Zr4RhIn (P4/mmm)

This crystal was modelled from Hf4RhIn (P4/mmm; itself a constructed crystal) by replacing Hf by Zr.

How was it computed?
Structure relaxed by r2SCAN in our DFT code. Relaxed separately: the hybrid HSE06 (our DFT code), PBEsol (our DFT code) and the machine-learned potential MACE-MPA-0.

Computing times, on virtual CPUs of a shared AMD EPYC server
Method | k-points | One run
r2SCAN (our DFT code) | 12×12×3 | 47 s on 1 CPU
r2SCAN (VASP) | 12×12×3 | not given
PBEsol (our DFT code) | 12×12×3 | 28 s on 1 CPU
r2SCAN+D3(BJ) (our DFT code) | 12×12×3 | 27 s on 1 CPU
HSE06 (our DFT code) | 10×10×3 | 44 s on 4 CPUs
MACE-MPA-0 | n/a | under 1 s on 1 CPU
One run is the wall time to compute the 6-atom cell from scratch, at fixed geometry with those k-points, plus any analysis of its bands, orbitals and charges, which differs between methods.

HSE06 tends to make a metal's bands too wide and its moments too large, so a GGA is often nearer to measurement. The density of states is a broadened average over interpolated bands, and can be 20% or more from the value at the Fermi level itself.

What does the calculation predict?
Formation energy (eV/atom): r2SCAN gives −0.448, HSE06 gives −0.494, PBEsol gives −0.403, MACE-MPA-0 gives −0.399
Volume per atom (Å³): r2SCAN gives 21.14, HSE06 gives 20.99, PBEsol gives 20.47, MACE-MPA-0 gives 21.02
Bulk modulus (GPa): PBEsol gives 121, MACE-MPA-0 gives 125
Density of states at E_F (states/eV per atom): r2SCAN gives 0.67, HSE06 gives 0.51, PBEsol gives 0.78
Shear modulus (GPa): PBEsol gives 42, MACE-MPA-0 gives 43
Debye temperature from elasticity (K): PBEsol gives 284, MACE-MPA-0 gives 287
Highest phonon at Γ (cm⁻¹): r2SCAN gives 221, HSE06 gives 233, PBEsol gives 215, MACE-MPA-0 gives 204

It has no band gap in r2SCAN, and the states at the Fermi level are mainly Zr d. It has none in HSE06 either. Local-orbital vdW-DF2 in the program SIESTA disagrees on the volume per atom, giving 22.72 Å³.

What is known of its stability?
At 0 K, r2SCAN finds no imaginary vibration at the zone centre.

Where are the atoms?
The crystal is tetragonal, P4/mmm (No. 123), with a = 3.323 Å, c = 11.482 Å. Its sites are Rh 1a (0, 0, 0); In 1d (1/2, 1/2, 1/2); Zr 2g (0, 0, 0.3217), 2h (1/2, 1/2, 0.1413).